Relaxed structures from a DFT study of these cases:
- MoOCl4 adsorbed on a full inhibitor layer of ethanol (bound by EtOH → C2H5O* + ½ H2; 6.7 per nm²) on bare W(110)
- the reaction MoOCl4 → MoOCl3* + Cl* at a full inhibitor layer of ethanol (bound by EtOH → C2H5O* + ½ H2; 6.7 per nm²) on bare W(110)
- the reaction [C2H5O]* + MoOCl4 → Cl* + [C2H5O]MoOCl3 at a full inhibitor layer of ethanol (bound by EtOH → C2H5O* + ½ H2; 6.7 per nm²) on bare W(110)
- MoOCl4 adsorbed on a full inhibitor layer of ethanol (bound by EtOH → C2H5O* + ½ H2; 6.7 per nm²), less one molecule per cell, on bare W(110)

They can include metastable forms and reference structures, such as a clean host or a free molecule. Learned potentials proposed many of the starting structures, and made any amorphous part.

A slab (C20Cl4H50MoO11W84), relaxed in r2SCAN+rVV10 with the first 42 atoms held:
170
Lattice="12.9382 0 0 -5.9863 11.47 0 0 0 27.5" pbc="T T F"
W 3.862 0.273 6
W 11.586 0.819 6
W 6.373 1.365 6
W 1.159 1.912 6
W 8.883 2.458 6
W 3.669 3.004 6
W -1.545 3.55 6
W 6.179 4.096 6
W 0.965 4.643 6
W 8.69 5.189 6
W 3.476 5.735 6
W -1.738 6.281 6
W 5.986 6.827 6
W 0.772 7.374 6
W 8.497 7.92 6
W 3.283 8.466 6
W -1.931 9.012 6
W 5.793 9.558 6
W 0.579 10.104 6
W -4.635 10.651 6
W 3.09 11.197 6
W 0 0 8.235
W 7.724 0.546 8.235
W 2.51 1.092 8.235
W 10.235 1.639 8.235
W 5.021 2.185 8.235
W -0.193 2.731 8.235
W 7.531 3.277 8.235
W 2.317 3.823 8.235
W 10.042 4.37 8.235
W 4.828 4.916 8.235
W -0.386 5.462 8.235
W 7.338 6.008 8.235
W 2.124 6.554 8.235
W -3.09 7.101 8.235
W 4.635 7.647 8.235
W -0.579 8.193 8.235
W 7.145 8.739 8.235
W 1.931 9.285 8.235
W -3.283 9.832 8.235
W 4.441 10.378 8.235
W -0.772 10.924 8.235
W 8.89 2.47 10.448
W 3.864 0.273 10.485
W 11.581 0.811 10.486
W 6.376 1.385 10.464
W 1.154 1.912 10.471
W 3.665 3.013 10.501
W -1.547 3.546 10.478
W 6.194 4.111 10.458
W 0.959 4.643 10.479
W 8.697 5.197 10.476
W 3.486 5.75 10.491
W -1.733 6.292 10.462
W 5.993 6.835 10.474
W 0.763 7.376 10.468
W 8.503 7.912 10.484
W 3.281 8.465 10.464
W -1.93 9.012 10.48
W 5.772 9.529 10.525
W 0.569 10.094 10.461
W -4.637 10.643 10.469
W 3.089 11.192 10.472
W 7.719 0.583 12.524
W 0.072 0.046 12.638
W 2.427 1.019 12.637
W 5.114 2.222 12.648
W -0.268 2.7 12.642
W 10.048 4.378 12.554
W 4.816 4.94 12.607
W 2.176 6.507 12.581
W -0.515 8.138 12.645
W 7.112 8.69 12.632
W -3.175 9.844 12.649
W 10.238 1.667 12.695
W 7.491 3.299 12.688
W 2.34 3.747 12.715
W -0.343 5.452 12.679
W 7.344 6.046 12.663
W -3.071 7.106 12.686
W 1.909 9.331 12.656
W 4.289 10.383 12.678
W -0.796 10.965 12.675
W 4.641 7.706 12.905
O 3.132 5.164 14.073
O 6.76 10.105 14.177
O 10.308 0.27 14.295
O 5.129 0.907 14.281
O 2.654 2.306 14.265
O -0.02 4.076 14.307
O 7.302 4.673 14.324
O -3.233 8.487 14.293
O 0.734 8.72 14.319
O 4.579 7.748 14.799
H 6.984 1.418 15.031
H 2.267 7.581 15.06
H 2.449 11.396 15.088
H -1.864 4.3 15.196
H 9.185 4.585 15.155
H -1.559 9.245 15.249
H -4.541 10.792 15.21
H 0.996 1.599 15.252
H 0.643 6.889 15.272
C 1.229 7.809 15.327
C 9.465 0.097 15.441
C 5.982 1.141 15.409
C -0.891 3.858 15.447
C 8.189 4.971 15.42
H -1.476 6.755 15.382
C 7.489 10.224 15.429
C 1.971 2.033 15.508
H -1.045 2.779 15.545
C 3.136 5.175 15.525
H 8.271 6.059 15.495
C -2.452 8.656 15.497
H 5.199 4.616 15.606
H 7.796 9.224 15.731
H 0.381 10.544 15.705
H 9.312 2.2 15.801
H 4.085 3.279 15.832
H 2.144 4.854 15.844
H 3.275 6.211 15.815
H 6.278 8.209 15.826
H 3.107 0.236 15.851
H 5.601 2.019 15.935
H 5.818 6.527 15.898
C 5.425 7.547 15.93
H 3.793 10.645 15.941
H 1.79 2.984 16.002
C 4.249 4.324 16.06
C -2.08 7.326 16.092
H 12.347 0.42 16.175
H -3.054 9.237 16.198
H -2.966 6.745 16.338
C 0.058 11.4 16.295
C 2.762 1.11 16.404
C 9.542 1.289 16.36
C 6.659 10.888 16.489
H 7.467 3.334 16.629
H -0.094 5.492 16.627
C -0.376 4.446 16.741
C 7.716 4.391 16.732
C 1.199 8.384 16.724
H 5.762 10.311 16.708
H -0.907 11.171 16.748
H 10.531 1.39 16.806
H 3.632 1.602 16.835
H 1.884 9.227 16.822
H -1.528 7.47 17.02
H 0.202 8.706 17.019
H 6.763 0.087 17.103
H 0.47 3.893 17.148
H 4.332 4.45 17.143
H 6.851 4.924 17.123
H 2.136 0.773 17.231
H 8.82 1.189 17.173
C 4.71 7.822 17.234
H 4.24 8.807 17.222
H 1.521 7.61 17.426
O 8.033 7.657 17.441
H -5.705 10.951 17.416
H -1.178 4.413 17.483
H 8.51 4.49 17.477
H 3.937 7.085 17.457
H 5.425 7.802 18.057
Cl -2.837 9.51 18.93
Mo 8.448 7.831 19.046
Cl -2.748 6.338 19.457
Cl 7.064 9.474 19.927
Cl 7.05 6.277 20.074

A slab (C20Cl4H50MoO11W84), relaxed in r2SCAN+rVV10 with the first 42 atoms held:
170
Lattice="12.9382 0 0 -5.9863 11.47 0 0 0 27.5" pbc="T T F"
W 3.862 0.273 6
W 11.586 0.819 6
W 6.373 1.365 6
W 1.159 1.912 6
W 8.883 2.458 6
W 3.669 3.004 6
W -1.545 3.55 6
W 6.179 4.096 6
W 0.965 4.643 6
W 8.69 5.189 6
W 3.476 5.735 6
W -1.738 6.281 6
W 5.986 6.827 6
W 0.772 7.374 6
W 8.497 7.92 6
W 3.283 8.466 6
W -1.931 9.012 6
W 5.793 9.558 6
W 0.579 10.104 6
W -4.635 10.651 6
W 3.09 11.197 6
W 0 0 8.235
W 7.724 0.546 8.235
W 2.51 1.092 8.235
W 10.235 1.639 8.235
W 5.021 2.185 8.235
W -0.193 2.731 8.235
W 7.531 3.277 8.235
W 2.317 3.823 8.235
W 10.042 4.37 8.235
W 4.828 4.916 8.235
W -0.386 5.462 8.235
W 7.338 6.008 8.235
W 2.124 6.554 8.235
W -3.09 7.101 8.235
W 4.635 7.647 8.235
W -0.579 8.193 8.235
W 7.145 8.739 8.235
W 1.931 9.285 8.235
W -3.283 9.832 8.235
W 4.441 10.378 8.235
W -0.772 10.924 8.235
W 8.889 2.46 10.442
W 3.868 0.27 10.487
W 11.576 0.802 10.478
W 6.377 1.375 10.464
W 1.158 1.916 10.47
W 3.66 3.013 10.494
W -1.546 3.546 10.472
W 6.191 4.11 10.458
W 0.962 4.646 10.487
W 8.686 5.185 10.465
W 3.488 5.754 10.502
W -1.728 6.306 10.473
W 5.994 6.837 10.489
W 0.769 7.378 10.463
W 8.501 7.904 10.468
W 3.287 8.472 10.473
W -1.921 9.021 10.496
W 5.77 9.527 10.513
W 0.571 10.079 10.475
W -4.636 10.652 10.451
W 3.09 11.18 10.478
W 7.729 0.566 12.531
W 10.033 4.372 12.547
W 0.062 0.056 12.596
W 5.099 2.229 12.626
W -0.294 2.709 12.644
W 4.805 4.917 12.627
W 2.142 6.536 12.595
W -3.108 7.06 12.629
W 7.138 8.689 12.618
W -3.232 9.849 12.616
W 2.433 1.021 12.657
W 10.244 1.671 12.681
W 7.487 3.294 12.682
W 2.348 3.739 12.699
W -0.354 5.463 12.691
W 7.352 6.047 12.682
W 1.888 9.307 12.674
W 4.334 10.375 12.747
W -0.76 11.026 12.682
W -0.533 8.121 12.75
W 4.615 7.68 12.887
O -2.346 8.454 14.02
O 6.362 10.153 14.036
O 3.087 5.16 14.081
O 10.099 0.346 14.307
O 4.99 0.941 14.274
O 2.495 2.304 14.297
O -0.122 4.082 14.318
O 7.21 4.663 14.324
O 0.699 8.86 14.398
H 8.094 0.251 14.841
O 4.625 7.718 14.792
H 0.742 1.619 15.133
H -1.961 4.478 15.146
H 6.686 1.666 15.195
H 2.373 8.016 15.248
C 9.1 0.247 15.319
H 9.019 4.437 15.272
H 0.918 7.007 15.284
H -5.004 10.506 15.297
C -1.057 3.915 15.414
C 1.293 8.026 15.429
C 6.902 10.165 15.402
C 5.702 1.26 15.477
C 1.721 1.99 15.469
H -1.336 2.857 15.461
C 8.05 4.912 15.475
C 2.941 5.19 15.53
H 8.217 5.99 15.544
C -2.405 8.53 15.48
H -1.067 6.885 15.611
H 6.477 7.396 15.633
H 2.718 0.1 15.74
H 4.848 4.21 15.669
H 1.901 4.934 15.734
H 5.374 6.061 15.723
H -3.428 8.801 15.743
H 6.919 9.134 15.748
H 9.135 2.329 15.791
H 3.11 6.225 15.813
C 5.429 7.143 15.818
H -1.73 9.339 15.762
H 0.304 10.71 15.804
H 3.199 10.73 15.789
H -2.757 6.454 15.877
H 12.074 0.592 16.001
H 5.152 2.066 15.965
H 1.554 2.916 16.015
C -2.001 7.214 16.066
C 3.913 4.277 16.232
C 2.408 0.962 16.336
C 9.216 1.374 16.312
H 3.525 3.274 16.346
C 5.824 0.052 16.36
C 6.133 11.031 16.352
H 5.12 10.662 16.49
H 7.149 3.359 16.681
H -0.069 5.372 16.685
H -1.136 11.188 16.719
H 10.168 1.34 16.841
H 3.294 1.36 16.829
C -0.533 4.388 16.754
C 7.461 4.4 16.767
C 1.033 8.496 16.843
H 1.731 0.62 17.121
H 8.419 1.31 17.054
H 6.611 4.998 17.092
H -1.865 7.302 17.143
H -0.023 8.657 17.057
H 1.579 9.411 17.074
H 6.434 0.275 17.239
H 0.18 3.692 17.195
H 4.144 4.674 17.224
C 4.979 7.598 17.186
H 3.914 7.405 17.336
H 5.151 8.664 17.334
H 6.632 10.994 17.324
H -1.373 4.481 17.448
O 8.134 7.651 17.376
H 1.39 7.722 17.53
H 8.218 4.47 17.554
H 5.533 7.071 17.964
Cl -2.676 9.585 18.679
Mo 8.558 7.967 18.957
Cl -2.672 6.476 19.514
Cl 7.224 9.734 19.674
Cl 7.143 6.566 20.163

A slab (C20H50O10W84), relaxed in r2SCAN+rVV10 with the first 42 atoms held:
164
Lattice="12.9382 0 0 -5.9863 11.47 0 0 0 25" pbc="T T F"
W 3.862 0.273 6
W 11.586 0.819 6
W 6.373 1.365 6
W 1.159 1.912 6
W 8.883 2.458 6
W 3.669 3.004 6
W -1.545 3.55 6
W 6.179 4.096 6
W 0.965 4.643 6
W 8.69 5.189 6
W 3.476 5.735 6
W -1.738 6.281 6
W 5.986 6.827 6
W 0.772 7.374 6
W 8.497 7.92 6
W 3.283 8.466 6
W -1.931 9.012 6
W 5.793 9.558 6
W 0.579 10.104 6
W -4.635 10.651 6
W 3.09 11.197 6
W 0 0 8.235
W 7.724 0.546 8.235
W 2.51 1.092 8.235
W 10.235 1.639 8.235
W 5.021 2.185 8.235
W -0.193 2.731 8.235
W 7.531 3.277 8.235
W 2.317 3.823 8.235
W 10.042 4.37 8.235
W 4.828 4.916 8.235
W -0.386 5.462 8.235
W 7.338 6.008 8.235
W 2.124 6.554 8.235
W -3.09 7.101 8.235
W 4.635 7.647 8.235
W -0.579 8.193 8.235
W 7.145 8.739 8.235
W 1.931 9.285 8.235
W -3.283 9.832 8.235
W 4.441 10.378 8.235
W -0.772 10.924 8.235
W 8.889 2.462 10.445
W 3.866 0.272 10.482
W 11.577 0.805 10.479
W 6.376 1.379 10.463
W 1.157 1.915 10.467
W 3.66 3.012 10.492
W -1.545 3.546 10.471
W 6.191 4.112 10.457
W 0.961 4.645 10.485
W 8.687 5.187 10.465
W 3.488 5.754 10.494
W -1.725 6.305 10.475
W 5.994 6.841 10.487
W 0.769 7.379 10.468
W 8.502 7.906 10.47
W 3.286 8.469 10.476
W -1.921 9.017 10.491
W 5.77 9.529 10.515
W 0.569 10.081 10.475
W -4.637 10.649 10.454
W 3.09 11.182 10.477
W 7.724 0.574 12.523
W 10.04 4.369 12.548
W 0.061 0.054 12.604
W 2.435 1.023 12.647
W 5.103 2.23 12.632
W -0.285 2.705 12.646
W 4.81 4.929 12.609
W 2.152 6.531 12.586
W -3.102 7.055 12.634
W 7.146 8.687 12.625
W -3.209 9.849 12.615
W 10.246 1.667 12.689
W 7.491 3.297 12.685
W 2.349 3.744 12.693
W -0.353 5.462 12.694
W 7.356 6.046 12.687
W 1.885 9.314 12.68
W 4.319 10.376 12.732
W -0.769 11.022 12.677
W -0.542 8.137 12.761
W 4.621 7.687 12.881
O 3.105 5.167 14.083
O -2.385 8.429 14.084
O 6.442 10.145 14.089
O 10.156 0.319 14.327
O 5.017 0.938 14.298
O 2.543 2.309 14.301
O -0.089 4.069 14.336
O 7.247 4.667 14.36
O 0.721 8.828 14.423
O 4.649 7.733 14.825
H 8.176 0.165 14.907
H 0.808 1.621 15.16
H 6.775 1.581 15.152
H -1.936 4.391 15.171
H 2.373 7.872 15.186
H 9.075 4.454 15.273
H 0.859 6.964 15.301
H -4.908 10.578 15.294
C 9.186 0.207 15.359
C -0.997 3.885 15.433
C 1.306 7.959 15.411
C 7.01 10.204 15.416
C 5.782 1.219 15.465
C 1.789 2.005 15.474
H -1.226 2.817 15.517
C 8.091 4.893 15.487
C 3.015 5.191 15.526
H 6.573 7.459 15.494
C -2.575 8.535 15.506
H 4.939 4.243 15.595
H 8.239 5.973 15.596
H 2.824 0.14 15.731
H 5.532 6.085 15.666
H -3.642 8.715 15.669
H 0.284 10.633 15.743
H 9.183 2.298 15.775
H 1.983 4.938 15.777
H 3.204 6.222 15.816
C 5.546 7.171 15.757
H 7.067 9.183 15.795
H -2.013 9.415 15.831
H -2.698 6.427 15.897
H 3.332 10.705 15.851
H 12.133 0.614 16.002
H 5.296 2.045 15.987
H 1.622 2.93 16.023
H -1.073 7.094 15.98
H 3.648 3.251 16.24
C 4.013 4.267 16.176
C -2.116 7.291 16.215
C 2.503 0.989 16.34
C 9.291 1.361 16.326
C -0.096 11.465 16.335
C 6.227 11.063 16.371
H 5.224 10.671 16.52
H 7.218 3.278 16.624
H -0.084 5.433 16.644
H -1.067 11.186 16.746
H 3.387 1.408 16.819
H 10.252 1.368 16.84
C 7.517 4.316 16.765
C -0.473 4.42 16.751
C 1.15 8.465 16.831
H 1.734 9.371 16.998
H 1.831 0.637 17.125
H 8.502 1.302 17.078
H 6.65 4.88 17.107
H 0.111 8.671 17.089
H 6.571 0.171 17.173
H 0.31 3.792 17.176
H 4.249 4.621 17.184
C 5.199 7.593 17.171
H -2.219 7.415 17.296
H 5.209 8.679 17.269
H 6.737 11.067 17.338
H -1.297 4.455 17.47
H 4.202 7.244 17.452
H 1.523 7.695 17.514
H 8.277 4.349 17.551
H 5.918 7.177 17.881

A slab (C20Cl4H50MoO11W84, net moment 1 μB), relaxed in r2SCAN+rVV10 with the first 42 atoms held:
170
Lattice="12.9382 0 0 -5.9863 11.47 0 0 0 27.5" pbc="T T F"
W 3.862 0.273 6
W 11.586 0.819 6
W 6.373 1.365 6
W 1.159 1.912 6
W 8.883 2.458 6
W 3.669 3.004 6
W -1.545 3.55 6
W 6.179 4.096 6
W 0.965 4.643 6
W 8.69 5.189 6
W 3.476 5.735 6
W -1.738 6.281 6
W 5.986 6.827 6
W 0.772 7.374 6
W 8.497 7.92 6
W 3.283 8.466 6
W -1.931 9.012 6
W 5.793 9.558 6
W 0.579 10.104 6
W -4.635 10.651 6
W 3.09 11.197 6
W 0 0 8.235
W 7.724 0.546 8.235
W 2.51 1.092 8.235
W 10.235 1.639 8.235
W 5.021 2.185 8.235
W -0.193 2.731 8.235
W 7.531 3.277 8.235
W 2.317 3.823 8.235
W 10.042 4.37 8.235
W 4.828 4.916 8.235
W -0.386 5.462 8.235
W 7.338 6.008 8.235
W 2.124 6.554 8.235
W -3.09 7.101 8.235
W 4.635 7.647 8.235
W -0.579 8.193 8.235
W 7.145 8.739 8.235
W 1.931 9.285 8.235
W -3.283 9.832 8.235
W 4.441 10.378 8.235
W -0.772 10.924 8.235
W 8.889 2.46 10.443
W -4.637 10.652 10.45
W 3.867 0.271 10.487
W 11.576 0.804 10.478
W 6.377 1.376 10.464
W 1.158 1.916 10.469
W 3.66 3.012 10.495
W -1.546 3.547 10.471
W 6.191 4.111 10.459
W 0.963 4.646 10.488
W 8.686 5.185 10.464
W 3.489 5.755 10.502
W -1.726 6.306 10.473
W 5.994 6.837 10.487
W 0.771 7.378 10.464
W 8.501 7.906 10.467
W 3.287 8.471 10.473
W -1.92 9.02 10.495
W 5.77 9.527 10.514
W 0.571 10.08 10.476
W 3.09 11.181 10.479
W 7.731 0.568 12.531
W 10.035 4.372 12.547
W 0.064 0.056 12.597
W 5.102 2.229 12.629
W -0.291 2.708 12.644
W 4.804 4.923 12.626
W 2.147 6.536 12.597
W -3.106 7.058 12.626
W 7.14 8.69 12.62
W -3.226 9.849 12.614
W 2.435 1.021 12.654
W 10.245 1.672 12.682
W 7.487 3.296 12.683
W 2.346 3.739 12.703
W -0.355 5.463 12.692
W 7.353 6.048 12.682
W -0.533 8.124 12.748
W 1.89 9.307 12.677
W 4.332 10.375 12.746
W -0.759 11.026 12.683
W 4.619 7.68 12.892
O -2.344 8.454 14.014
O 6.381 10.152 14.041
O 3.085 5.161 14.082
O 10.109 0.343 14.306
O 4.996 0.94 14.276
O 2.508 2.302 14.295
O -0.105 4.08 14.315
O 7.219 4.664 14.321
O 0.703 8.857 14.396
O 4.629 7.723 14.795
H 8.108 0.257 14.853
H 0.762 1.605 15.132
H 6.694 1.67 15.19
H -1.946 4.441 15.156
C 9.115 0.25 15.326
H 9.033 4.431 15.261
H 0.929 7.003 15.278
H 2.375 8.023 15.262
H -4.98 10.521 15.295
C -1.027 3.903 15.423
C 1.294 8.024 15.433
C 6.931 10.165 15.404
C 5.713 1.258 15.478
C 1.737 1.982 15.469
H -1.279 2.84 15.481
C 8.066 4.91 15.468
C 2.949 5.189 15.533
H 8.238 5.986 15.536
C -2.405 8.528 15.475
H -1.056 6.894 15.593
H 6.481 7.402 15.639
H 2.759 0.107 15.739
H 4.86 4.216 15.66
H 1.911 4.931 15.743
H 5.378 6.068 15.727
H -3.431 8.789 15.736
H 6.966 9.134 15.747
H 9.163 2.332 15.794
H 3.118 6.223 15.818
C 5.433 7.15 15.823
H -1.739 9.343 15.757
H 0.33 10.71 15.794
H 3.214 10.733 15.796
H -2.739 6.448 15.868
H 12.096 0.583 16.023
H 5.163 2.058 15.972
H 1.563 2.908 16.014
C -1.989 7.215 16.056
C 3.927 4.274 16.226
C 2.43 0.96 16.338
C 9.241 1.377 16.317
H 3.544 3.268 16.332
C 5.849 0.048 16.356
C 6.155 11.018 16.361
H 5.141 10.644 16.485
H 7.169 3.359 16.68
H -0.082 5.402 16.677
H -1.105 11.177 16.724
H 10.195 1.338 16.841
H 3.304 1.367 16.845
C -0.503 4.401 16.753
C 7.479 4.401 16.763
C 1.013 8.486 16.846
H -0.042 8.675 17.037
H 1.751 0.6 17.112
H 8.448 1.319 17.062
H 6.63 4.999 17.088
H -1.848 7.299 17.133
H 1.578 9.383 17.1
H 6.465 0.272 17.23
H 0.244 3.736 17.187
H 4.159 4.664 17.22
C 4.984 7.604 17.191
H 3.917 7.418 17.338
O 8.155 7.617 17.338
H 5.164 8.667 17.346
H 6.646 10.969 17.336
H -1.337 4.46 17.459
H 8.236 4.476 17.549
H 1.328 7.696 17.535
H 5.531 7.07 17.97
Cl -2.716 9.632 18.626
Mo 8.57 7.947 18.922
Cl -2.598 6.529 19.508
Cl 7.184 9.666 19.669
Cl 7.198 6.481 20.116

A slab (C20Cl4H50MoO11W84), relaxed in r2SCAN+rVV10 with the first 42 atoms held:
170
Lattice="12.9382 0 0 -5.9863 11.47 0 0 0 27.5" pbc="T T F"
W 3.862 0.273 6
W 11.586 0.819 6
W 6.373 1.365 6
W 1.159 1.912 6
W 8.883 2.458 6
W 3.669 3.004 6
W -1.545 3.55 6
W 6.179 4.096 6
W 0.965 4.643 6
W 8.69 5.189 6
W 3.476 5.735 6
W -1.738 6.281 6
W 5.986 6.827 6
W 0.772 7.374 6
W 8.497 7.92 6
W 3.283 8.466 6
W -1.931 9.012 6
W 5.793 9.558 6
W 0.579 10.104 6
W -4.635 10.651 6
W 3.09 11.197 6
W 0 0 8.235
W 7.724 0.546 8.235
W 2.51 1.092 8.235
W 10.235 1.639 8.235
W 5.021 2.185 8.235
W -0.193 2.731 8.235
W 7.531 3.277 8.235
W 2.317 3.823 8.235
W 10.042 4.37 8.235
W 4.828 4.916 8.235
W -0.386 5.462 8.235
W 7.338 6.008 8.235
W 2.124 6.554 8.235
W -3.09 7.101 8.235
W 4.635 7.647 8.235
W -0.579 8.193 8.235
W 7.145 8.739 8.235
W 1.931 9.285 8.235
W -3.283 9.832 8.235
W 4.441 10.378 8.235
W -0.772 10.924 8.235
W 8.871 2.461 10.442
W 6.196 4.114 10.43
W -1.734 6.281 10.443
W 5.984 6.838 10.449
W 3.84 0.262 10.472
W 11.581 0.793 10.476
W 6.378 1.37 10.499
W 1.157 1.892 10.47
W 3.666 2.99 10.484
W -1.537 3.568 10.468
W 0.991 4.649 10.471
W 8.689 5.191 10.465
W 3.489 5.736 10.477
W 0.759 7.353 10.471
W 8.488 7.922 10.474
W 3.277 8.464 10.479
W -1.943 9.008 10.471
W 5.777 9.55 10.524
W 0.584 10.111 10.493
W -4.625 10.653 10.489
W 3.091 11.205 10.504
W -0.175 2.769 12.507
W 5.059 2.254 12.561
W 10.085 4.399 12.555
W 4.786 4.898 12.59
W 7.345 6.047 12.631
W -0.597 8.092 12.552
W 0.07 0.005 12.724
W 7.74 0.628 12.677
W 10.225 1.707 12.698
W 7.517 3.355 12.718
W 2.328 3.775 12.679
W 2.104 6.52 12.655
W -3.119 7.094 12.665
W 7.097 8.675 12.651
W 1.918 9.227 12.657
W -3.208 9.772 12.676
W 4.318 10.361 12.735
W -0.87 10.845 12.673
W 2.457 1.029 12.765
W 4.687 7.662 12.798
W -0.43 5.416 12.885
O 11.307 0.365 13.868
O 4.364 0.919 14.061
O 3.158 5.151 14.082
O 1.134 7.874 14.104
O 7.101 9.989 14.293
O 2.166 2.461 14.355
O 7.347 4.845 14.351
O -3.233 8.37 14.376
Cl 0.816 10.675 14.46
O 4.585 7.376 14.714
Cl 7.777 2.057 14.793
O -0.366 5.3 14.801
H 0.233 1.97 14.98
H 9.226 4.403 15.068
H -1.517 7.507 15.132
H 4.863 3.571 15.177
Cl 3.847 9.987 15.247
Mo 9.814 0.842 15.281
C 1.1 2.57 15.311
H 0.772 3.609 15.326
C 8.368 5.041 15.339
H 8.709 6.081 15.274
H -1.617 9.253 15.3
H -4.131 10.457 15.331
C -2.197 8.334 15.374
H 0.489 0.094 15.517
C 4.536 1.187 15.485
C 3.284 4.977 15.522
H 6.368 6.778 15.538
C 1.528 7.618 15.495
H 2.616 7.642 15.481
C -5.216 10.511 15.468
H 5.551 1.564 15.618
H 6.036 8.491 15.556
H 3.83 1.979 15.694
H 1.177 6.604 15.673
C 5.581 7.522 15.708
H 2.45 4.366 15.846
H 5.41 5.115 15.76
H -2.135 5.605 15.788
H -1.49 3.962 15.868
C 4.619 4.382 15.861
C -1.213 5.026 15.898
H 3.19 5.957 15.967
H -2.624 11 16.228
C 4.303 0.037 16.427
H -0.872 10.784 16.428
O 11.229 1.313 16.464
C 1.023 8.534 16.585
H -0.055 8.67 16.562
H 1.509 9.505 16.607
H 1.834 1.101 16.742
C 1.521 2.143 16.702
H 7.531 3.711 16.846
C 7.919 4.726 16.752
H -3.443 7.321 16.828
C -2.749 8.162 16.772
H 7.577 8.817 16.819
C 7.314 9.87 16.775
H 4.628 3.992 16.883
H 6.247 9.989 16.961
H 2.345 2.755 17.075
H 7.159 5.425 17.103
C 5.033 7.438 17.123
H -3.264 9.055 17.116
C -0.548 5.365 17.217
Cl 8.36 0.654 17.269
H -0.29 6.421 17.268
H 4.25 8.181 17.283
H 4.248 0.46 17.434
H 0.674 2.275 17.374
H 0.362 4.78 17.371
H 8.786 4.813 17.415
H 4.639 6.454 17.372
H -1.931 7.966 17.469
H 1.267 8.035 17.53
H -5.084 10.385 17.576
H 5.839 7.65 17.83
C 11.37 1.023 17.856
H 12.406 0.707 18.013
H -1.236 5.152 18.037
H 10.715 0.193 18.13
H 10.045 2.587 18.492
H -1.175 3.044 18.496
C 11.058 2.239 18.699
H 11.124 1.983 19.759
